Relaxed crystal structures

Ag3Mg2F7 (I4/mmm), relaxed in r2SCAN:
{"group": "I4/mmm", "cell": {"a": 3.888, "c": 20.012}, "sites": [["Ag", "2a", 0, 0, 0], ["Ag", "4e", 0, 0, 0.1891], ["Mg", "4e", 0, 0, 0.4016], ["F", "2b", 0, 0, 0.5], ["F", "4e", 0, 0, 0.3035], ["F", "8g", 0, 0.5, 0.097]]}

Tl2MgHgF6 (Fm-3m), relaxed in r2SCAN:
{"group": "Fm-3m", "cell": {"a": 8.555}, "sites": [["Mg", "4a", 0, 0, 0], ["Hg", "4b", 0.5, 0.5, 0.5], ["Tl", "8c", 0.25, 0.25, 0.25], ["F", "24e", 0.2318, 0, 0]]}

Tl3MgOF5 (I4mm), relaxed in r2SCAN:
{"group": "I4mm", "cell": {"a": 6.044, "c": 8.664}, "sites": [["Mg", "2a", 0, 0, 0], ["O", "2a", 0, 0, 0.2258], ["Tl", "2a", 0, 0, 0.4548], ["F", "2a", 0, 0, 0.6965], ["F", "8c", 0.2276, 0.2276, 0.9701], ["Tl", "4b", 0, 0.5, 0.2231]]}

Tl2YMgOF5 (I4mm), no spin, relaxed in r2SCAN:
{"group": "I4mm", "cell": {"a": 5.993, "c": 8.562}, "sites": [["Mg", "2a", 0, 0, 0], ["O", "2a", 0, 0, 0.2314], ["Y", "2a", 0, 0, 0.4697], ["F", "2a", 0, 0, 0.7506], ["F", "8c", 0.2384, 0.2384, 0.9873], ["Tl", "4b", 0, 0.5, 0.2343]]}

Pb2MgTeO6 (R-3), relaxed in r2SCAN:
{"group": "R-3", "cell": {"a": 5.659, "c": 13.769}, "sites": [["Te", "3a", 0, 0, 0], ["Mg", "3b", 0, 0, 0.5], ["Pb", "6c", 0, 0, 0.2488], ["O", "18f", 0.193, 0.3179, 0.0807]]}

Lu2MgHfO6 (R3), relaxed in r2SCAN:
{"group": "R3", "cell": {"a": 5.477, "c": 14.377}, "sites": [["Lu", "3a", 0, 0, 0], ["Lu", "3a", 0, 0, 0.4988], ["Hf", "3a", 0, 0, 0.2139], ["Mg", "3a", 0, 0, 0.7157], ["O", "9b", 0.3859, 0.0198, 0.9461], ["O", "9b", 0.9713, 0.6122, 0.4473]]}
